Relaxed structures from a DFT study of B on Si's site at the 90° Shockley partial in Si (Fd-3m)

They can include metastable forms and reference structures, such as a clean host or a free molecule. Learned potentials proposed many of the starting structures, and made any amorphous part.

The defect in the dipole's cell (BSi575, charge -1), relaxed in r2SCAN:
576
Lattice="18.8433 -18.9121 -0.0004 21.0148 18.9121 -0.0003 0 0 15.3992" pbc="T T T"
Si 23.085 -12.988 0.045
Si 18.672 -12.2 0.042
Si 25.257 -12.152 0.036
Si 11.93 -9.851 0.034
Si 14.169 -9.048 0.001
Si 9.705 -5.787 0.048
Si 30.719 5.787 0.05
Si 26.255 9.053 0
Si 28.494 9.856 0.034
Si 15.162 12.171 0.037
Si 21.749 12.212 0.041
Si 17.333 13.004 0.046
Si 23.966 12.998 0.05
Si 21.007 -16.151 0.105
Si 16.552 -15.35 0.096
Si 16.456 -12.99 0.051
Si 7.474 -6.656 0.053
Si 9.695 -3.37 0.068
Si 31.776 -2.902 0.13
Si 5.062 -2.748 0.111
Si 35.356 2.754 0.112
Si 8.648 2.902 0.128
Si 30.73 3.368 0.074
Si 4.34 3.571 0.103
Si 32.948 6.66 0.054
Si 17.213 15.356 0.116
Si 23.865 15.358 0.095
Si 19.396 16.159 0.11
Si 37.938 -0.393 0.198
Si 2.478 0.403 0.197
Si 4.736 -0.391 0.263
Si 35.68 0.397 0.265
Si 31.332 -0.625 0.538
Si 9.09 0.622 0.533
Si 11.361 0.632 1.421
Si 29.071 -0.709 1.466
Si 15.746 -0.392 1.687
Si 22.421 -0.386 1.75
Si 18.01 0.396 1.749
Si 24.684 0.399 1.692
Si 26.516 -3.576 1.828
Si 13.151 -3.471 1.822
Si 19.909 -3.539 1.822
Si 15.453 -2.739 1.815
Si 22.147 -2.736 1.813
Si 18.287 2.746 1.811
Si 24.977 2.745 1.817
Si 11.776 2.915 1.782
Si 27.279 3.474 1.826
Si 13.99 3.604 1.798
Si 20.524 3.55 1.823
Si 14.05 5.943 1.84
Si 15.295 -9.839 1.93
Si 21.954 -9.839 1.917
Si 28.522 -9.785 1.866
Si 17.527 -9.053 1.917
Si 24.149 -9.028 1.907
Si 17.563 -6.689 1.873
Si 24.177 -6.686 1.865
Si 30.704 -6.728 1.91
Si 13.086 -5.853 1.878
Si 19.796 -5.898 1.864
Si 26.38 -5.912 1.854
Si 20.631 5.91 1.864
Si 27.34 5.856 1.879
Si 16.258 6.708 1.862
Si 22.865 6.7 1.874
Si 9.687 6.81 1.859
Si 16.277 9.052 1.906
Si 22.897 9.063 1.917
Si 25.13 9.845 1.93
Si 11.891 9.86 1.882
Si 18.474 9.857 1.916
Si 17.694 -16.142 2.028
Si 19.891 -15.347 2.022
Si 13.09 -13.022 1.984
Si 19.788 -12.991 1.973
Si 15.317 -12.211 1.97
Si 21.986 -12.194 1.963
Si 10.814 -9.026 1.96
Si 10.828 -6.62 1.961
Si 32.903 -5.977 1.96
Si 6.317 -5.886 1.984
Si 6.242 -3.513 2.022
Si 28.777 -3.008 2.019
Si 8.464 -2.647 2.03
Si 31.959 2.642 2.034
Si 5.439 2.773 2.039
Si 34.176 3.517 2.024
Si 7.567 3.667 2.041
Si 7.51 6 1.967
Si 29.597 6.625 1.961
Si 29.61 9.031 1.96
Si 18.434 12.211 1.964
Si 25.104 12.217 1.969
Si 20.633 13.004 1.972
Si 20.524 15.36 2.022
Si 22.724 16.152 2.028
Si 32.804 -3.652 2.075
Si 34.942 -2.764 2.055
Si 1.406 -0.399 2.116
Si 39.012 0.409 2.115
Si 34.61 -0.414 2.214
Si 5.804 0.424 2.212
Si 8.085 -0.308 2.392
Si 32.33 0.302 2.401
Si 12.375 -0.301 3.417
Si 28.06 0.303 3.42
Si 25.763 -0.404 3.589
Si 14.67 0.41 3.587
B 29.652 -3.741 3.746
Si 16.557 -3.536 3.747
Si 23.215 -3.528 3.74
Si 18.821 -2.75 3.744
Si 25.44 -2.75 3.716
Si 12.026 -2.644 3.739
Si 19.087 -0.398 3.68
Si 21.343 0.408 3.681
Si 28.399 2.645 3.741
Si 14.997 2.754 3.715
Si 21.611 2.759 3.744
Si 17.221 3.542 3.74
Si 23.874 3.545 3.748
Si 10.773 3.764 3.732
Si 18.641 -9.84 3.847
Si 25.248 -9.797 3.834
Si 20.855 -9.046 3.836
Si 27.446 -9.001 3.789
Si 14.2 -6.666 3.808
Si 20.89 -6.687 3.793
Si 27.489 -6.674 3.769
Si 16.455 -5.9 3.793
Si 23.104 -5.884 3.782
Si 29.646 -5.762 3.77
Si 17.323 5.899 3.782
Si 23.972 5.909 3.794
Si 10.779 6.069 3.77
Si 19.538 6.701 3.793
Si 26.228 6.672 3.809
Si 12.996 6.753 3.768
Si 12.994 9.074 3.789
Si 19.568 9.06 3.835
Si 15.193 9.844 3.834
Si 21.784 9.852 3.847
Si 16.553 -15.35 3.945
Si 16.456 -12.99 3.9
Si 23.092 -12.98 3.894
Si 18.671 -12.201 3.891
Si 25.265 -12.137 3.884
Si 11.93 -9.851 3.884
Si 14.169 -9.048 3.85
Si 7.474 -6.656 3.903
Si 9.705 -5.787 3.898
Si 9.695 -3.37 3.918
Si 31.523 -2.999 3.945
Si 30.726 3.374 3.917
Si 30.718 5.79 3.898
Si 32.948 6.661 3.903
Si 26.255 9.054 3.851
Si 28.494 9.856 3.884
Si 15.154 12.178 3.884
Si 21.75 12.212 3.89
Si 17.33 13.004 3.893
Si 23.966 12.998 3.9
Si 23.865 15.359 3.945
Si 21.01 -16.147 3.955
Si 5.063 -2.747 3.961
Si 37.939 -0.392 4.046
Si 2.479 0.405 4.047
Si 35.358 2.754 3.96
Si 8.648 2.901 3.977
Si 4.343 3.577 3.953
Si 17.229 15.356 3.951
Si 19.407 16.162 3.954
Si 4.737 -0.39 4.113
Si 35.681 0.399 4.112
Si 31.314 -0.67 4.368
Si 9.09 0.622 4.383
Si 29.058 -0.67 5.259
Si 11.361 0.632 5.272
Si 28.756 -3.004 5.41
Si 15.746 -0.392 5.537
Si 24.685 0.4 5.536
Si 26.502 -3.582 5.624
Si 22.421 -0.386 5.599
Si 18.01 0.396 5.599
Si 11.776 2.915 5.631
Si 13.99 3.604 5.648
Si 28.523 -9.785 5.707
Si 17.563 -6.69 5.724
Si 24.174 -6.688 5.71
Si 30.706 -6.729 5.653
Si 13.086 -5.853 5.729
Si 19.796 -5.899 5.714
Si 26.377 -5.916 5.676
Si 13.151 -3.471 5.672
Si 19.909 -3.539 5.673
Si 15.453 -2.739 5.666
Si 22.148 -2.736 5.66
Si 18.287 2.746 5.661
Si 24.976 2.746 5.666
Si 27.278 3.475 5.673
Si 20.524 3.55 5.673
Si 14.05 5.944 5.688
Si 20.631 5.91 5.714
Si 27.34 5.856 5.73
Si 16.258 6.708 5.711
Si 22.865 6.699 5.724
Si 9.687 6.811 5.705
Si 11.893 9.858 5.693
Si 13.089 -13.024 5.833
Si 19.788 -12.992 5.821
Si 15.316 -12.212 5.819
Si 21.986 -12.194 5.812
Si 15.295 -9.84 5.78
Si 21.952 -9.84 5.765
Si 17.527 -9.054 5.767
Si 10.814 -9.026 5.81
Si 24.148 -9.03 5.752
Si 10.828 -6.62 5.811
Si 32.898 -5.97 5.814
Si 6.317 -5.886 5.834
Si 32.788 -3.638 5.825
Si 7.51 6 5.815
Si 29.597 6.625 5.81
Si 29.61 9.031 5.81
Si 16.277 9.053 5.752
Si 22.897 9.063 5.767
Si 25.13 9.846 5.78
Si 18.474 9.857 5.765
Si 18.434 12.211 5.81
Si 25.104 12.217 5.819
Si 20.632 13.004 5.821
Si 17.694 -16.142 5.878
Si 19.891 -15.348 5.871
Si 6.242 -3.513 5.873
Si 34.934 -2.764 5.863
Si 8.464 -2.647 5.88
Si 31.955 2.636 5.872
Si 5.439 2.773 5.888
Si 34.173 3.514 5.87
Si 7.567 3.668 5.889
Si 20.524 15.36 5.869
Si 22.723 16.152 5.878
Si 1.407 -0.399 5.965
Si 39.012 0.409 5.964
Si 34.605 -0.416 6.055
Si 5.804 0.424 6.061
Si 8.085 -0.308 6.242
Si 32.316 0.29 6.219
Si 12.375 -0.301 7.267
Si 28.057 0.28 7.254
Si 25.761 -0.402 7.437
Si 14.67 0.41 7.437
Si 29.631 -3.734 7.506
Si 25.469 -2.747 7.542
Si 19.087 -0.398 7.53
Si 21.344 0.408 7.53
Si 27.426 -9.038 7.636
Si 20.892 -6.686 7.642
Si 27.433 -6.717 7.609
Si 29.654 -6.038 7.607
Si 16.455 -5.9 7.644
Si 23.108 -5.883 7.629
Si 16.557 -3.536 7.597
Si 23.235 -3.528 7.579
Si 18.821 -2.75 7.594
Si 12.027 -2.644 7.59
Si 28.402 2.629 7.582
Si 14.997 2.755 7.565
Si 21.612 2.759 7.595
Si 17.221 3.542 7.59
Si 23.875 3.545 7.598
Si 10.773 3.765 7.582
Si 17.323 5.899 7.631
Si 23.972 5.908 7.644
Si 10.779 6.071 7.618
Si 19.538 6.701 7.643
Si 12.994 6.763 7.611
Si 12.99 9.088 7.622
Si 16.456 -12.99 7.749
Si 23.085 -12.988 7.743
Si 18.671 -12.201 7.74
Si 25.257 -12.152 7.734
Si 11.93 -9.852 7.734
Si 18.642 -9.84 7.696
Si 25.23 -9.818 7.682
Si 14.169 -9.049 7.7
Si 20.857 -9.045 7.684
Si 14.2 -6.667 7.658
Si 9.705 -5.787 7.748
Si 30.719 5.786 7.746
Si 26.228 6.672 7.66
Si 19.568 9.06 7.685
Si 26.255 9.054 7.701
Si 15.193 9.843 7.681
Si 21.784 9.851 7.697
Si 28.494 9.856 7.734
Si 15.159 12.176 7.726
Si 21.749 12.212 7.739
Si 17.332 13.005 7.74
Si 23.966 12.997 7.75
Si 21.007 -16.151 7.804
Si 16.551 -15.351 7.794
Si 7.474 -6.656 7.753
Si 9.695 -3.37 7.769
Si 31.764 -2.902 7.807
Si 5.062 -2.748 7.811
Si 35.355 2.753 7.808
Si 8.648 2.902 7.826
Si 30.729 3.366 7.762
Si 4.34 3.571 7.802
Si 32.948 6.66 7.752
Si 17.208 15.357 7.782
Si 23.865 15.358 7.795
Si 19.393 16.16 7.795
Si 37.935 -0.394 7.893
Si 2.478 0.403 7.897
Si 4.736 -0.391 7.962
Si 35.676 0.397 7.956
Si 31.331 -0.623 8.227
Si 9.089 0.623 8.232
Si 29.063 -0.629 9.124
Si 11.361 0.633 9.121
Si 15.747 -0.391 9.388
Si 22.423 -0.387 9.449
Si 18.011 0.396 9.45
Si 24.686 0.399 9.387
Si 26.378 -5.922 9.534
Si 26.441 -3.584 9.496
Si 13.152 -3.471 9.523
Si 19.918 -3.539 9.519
Si 28.657 -2.913 9.451
Si 15.455 -2.738 9.517
Si 22.16 -2.737 9.504
Si 18.287 2.746 9.511
Si 24.978 2.744 9.516
Si 11.776 2.916 9.48
Si 20.525 3.55 9.524
Si 27.282 3.466 9.519
Si 13.989 3.608 9.496
Si 14.048 5.949 9.533
Si 15.296 -9.838 9.629
Si 21.95 -9.841 9.615
Si 28.52 -9.79 9.559
Si 17.528 -9.053 9.616
Si 24.146 -9.034 9.603
Si 30.732 -6.778 9.55
Si 17.565 -6.689 9.573
Si 24.171 -6.69 9.56
Si 13.086 -5.853 9.579
Si 19.799 -5.898 9.563
Si 20.631 5.91 9.564
Si 27.342 5.85 9.577
Si 16.257 6.708 9.56
Si 22.865 6.699 9.575
Si 9.686 6.805 9.556
Si 16.276 9.052 9.6
Si 22.896 9.063 9.617
Si 11.903 9.819 9.559
Si 25.13 9.844 9.631
Si 18.473 9.857 9.613
Si 17.692 -16.143 9.727
Si 19.889 -15.349 9.721
Si 13.091 -13.02 9.683
Si 19.787 -12.993 9.671
Si 15.318 -12.21 9.669
Si 21.984 -12.196 9.662
Si 10.814 -9.027 9.66
Si 10.828 -6.621 9.661
Si 32.914 -5.981 9.662
Si 6.316 -5.887 9.684
Si 32.844 -3.65 9.727
Si 6.241 -3.514 9.723
Si 34.975 -2.762 9.732
Si 8.463 -2.647 9.73
Si 31.957 2.65 9.727
Si 5.438 2.77 9.738
Si 34.177 3.518 9.72
Si 7.567 3.664 9.739
Si 7.508 5.996 9.665
Si 29.598 6.622 9.659
Si 29.61 9.029 9.659
Si 18.434 12.212 9.658
Si 25.104 12.216 9.67
Si 20.632 13.004 9.67
Si 20.517 15.36 9.714
Si 22.718 16.151 9.724
Si 1.404 -0.4 9.814
Si 39.009 0.408 9.812
Si 34.614 -0.415 9.909
Si 5.803 0.423 9.912
Si 8.085 -0.309 10.092
Si 32.332 0.312 10.087
Si 12.375 -0.3 11.116
Si 28.057 0.3 11.124
Si 25.76 -0.399 11.29
Si 14.669 0.414 11.287
Si 29.644 -3.745 11.435
Si 16.564 -3.536 11.447
Si 23.216 -3.528 11.441
Si 18.831 -2.751 11.444
Si 25.439 -2.741 11.418
Si 12.026 -2.643 11.438
Si 19.09 -0.398 11.38
Si 21.347 0.406 11.382
Si 28.402 2.643 11.442
Si 14.995 2.76 11.415
Si 21.614 2.758 11.444
Si 17.22 3.543 11.439
Si 23.877 3.542 11.449
Si 10.773 3.763 11.432
Si 18.641 -9.84 11.547
Si 25.228 -9.821 11.534
Si 20.856 -9.046 11.535
Si 27.424 -9.044 11.488
Si 14.201 -6.666 11.508
Si 20.892 -6.687 11.493
Si 27.427 -6.724 11.469
Si 29.647 -6.049 11.47
Si 16.457 -5.9 11.493
Si 23.107 -5.885 11.482
Si 17.321 5.899 11.481
Si 23.973 5.906 11.494
Si 10.778 6.069 11.47
Si 12.997 6.748 11.468
Si 19.537 6.702 11.493
Si 26.231 6.663 11.51
Si 12.998 9.068 11.488
Si 19.566 9.061 11.535
Si 15.196 9.837 11.532
Si 21.783 9.852 11.546
Si 16.552 -15.35 11.645
Si 16.456 -12.99 11.6
Si 23.084 -12.99 11.594
Si 18.671 -12.201 11.59
Si 25.256 -12.155 11.584
Si 11.931 -9.851 11.584
Si 14.17 -9.048 11.55
Si 7.474 -6.658 11.603
Si 9.705 -5.788 11.597
Si 9.695 -3.37 11.618
Si 30.73 3.373 11.618
Si 30.719 5.789 11.598
Si 32.949 6.661 11.603
Si 26.257 9.048 11.551
Si 28.495 9.853 11.584
Si 15.165 12.17 11.582
Si 21.748 12.213 11.59
Si 17.337 13.003 11.592
Si 23.964 12.998 11.599
Si 17.232 15.355 11.649
Si 23.859 15.358 11.644
Si 21.005 -16.152 11.654
Si 31.773 -2.892 11.671
Si 5.059 -2.748 11.66
Si 37.939 -0.394 11.745
Si 2.476 0.402 11.746
Si 35.356 2.754 11.659
Si 8.647 2.9 11.677
Si 4.338 3.569 11.652
Si 19.409 16.161 11.653
Si 4.735 -0.392 11.812
Si 35.681 0.398 11.811
Si 31.332 -0.615 12.083
Si 9.09 0.622 12.083
Si 29.065 -0.632 12.986
Si 11.361 0.633 12.971
Si 15.746 -0.391 13.235
Si 24.69 0.398 13.244
Si 22.426 -0.387 13.302
Si 18.01 0.396 13.298
Si 11.775 2.916 13.332
Si 28.52 -9.79 13.413
Si 30.733 -6.779 13.411
Si 17.565 -6.689 13.423
Si 24.172 -6.689 13.414
Si 13.086 -5.853 13.428
Si 19.799 -5.898 13.414
Si 26.378 -5.922 13.395
Si 26.442 -3.583 13.355
Si 13.152 -3.471 13.371
Si 19.919 -3.539 13.377
Si 28.659 -2.911 13.368
Si 15.455 -2.738 13.363
Si 22.162 -2.737 13.372
Si 18.287 2.746 13.36
Si 24.979 2.743 13.369
Si 27.284 3.46 13.383
Si 13.989 3.608 13.351
Si 20.524 3.55 13.372
Si 27.343 5.846 13.434
Si 14.047 5.949 13.395
Si 20.63 5.91 13.413
Si 16.257 6.707 13.412
Si 22.865 6.699 13.423
Si 9.686 6.805 13.408
Si 11.903 9.818 13.414
Si 13.091 -13.021 13.534
Si 19.787 -12.992 13.522
Si 15.318 -12.21 13.519
Si 21.984 -12.196 13.513
Si 15.296 -9.838 13.48
Si 21.95 -9.841 13.466
Si 17.529 -9.053 13.467
Si 10.814 -9.027 13.51
Si 24.146 -9.034 13.455
Si 10.828 -6.621 13.51
Si 32.915 -5.983 13.513
Si 6.316 -5.887 13.533
Si 7.508 5.996 13.516
Si 29.598 6.622 13.512
Si 29.61 9.029 13.51
Si 16.276 9.051 13.455
Si 22.896 9.063 13.466
Si 25.13 9.844 13.479
Si 18.473 9.857 13.466
Si 18.434 12.212 13.513
Si 25.104 12.217 13.518
Si 20.633 13.004 13.522
Si 17.692 -16.143 13.578
Si 19.89 -15.349 13.571
Si 32.848 -3.653 13.586
Si 6.24 -3.514 13.571
Si 34.977 -2.762 13.587
Si 8.463 -2.647 13.579
Si 31.958 2.649 13.581
Si 5.438 2.77 13.588
Si 34.178 3.518 13.572
Si 7.567 3.664 13.59
Si 20.519 15.36 13.575
Si 22.719 16.151 13.58
Si 1.405 -0.4 13.666
Si 39.01 0.408 13.665
Si 34.615 -0.414 13.761
Si 5.803 0.423 13.761
Si 8.085 -0.309 13.942
Si 32.333 0.31 13.947
Si 12.375 -0.301 14.966
Si 28.071 0.267 15.007
Si 25.767 -0.404 15.146
Si 14.67 0.41 15.136
Si 19.087 -0.398 15.229
Si 21.344 0.408 15.23
Si 27.425 -9.038 15.341
Si 20.893 -6.686 15.344
Si 27.433 -6.718 15.329
Si 29.654 -6.041 15.331
Si 16.455 -5.9 15.342
Si 23.109 -5.883 15.336
Si 16.557 -3.536 15.295
Si 23.238 -3.527 15.304
Si 18.821 -2.75 15.293
Si 25.473 -2.746 15.295
Si 12.026 -2.644 15.288
Si 28.406 2.622 15.305
Si 14.997 2.755 15.265
Si 21.612 2.759 15.293
Si 17.221 3.542 15.289
Si 23.875 3.545 15.298
Si 10.773 3.765 15.283
Si 17.323 5.899 15.332
Si 23.972 5.908 15.343
Si 10.779 6.071 15.322
Si 19.538 6.701 15.342
Si 12.993 6.764 15.326
Si 18.642 -9.839 15.397
Si 25.23 -9.818 15.385
Si 20.858 -9.045 15.387
Si 14.2 -6.666 15.357
Si 29.633 -3.737 15.365
Si 26.228 6.671 15.358
Si 12.989 9.089 15.356
Si 19.568 9.06 15.385
Si 15.194 9.84 15.384
Si 21.784 9.852 15.396
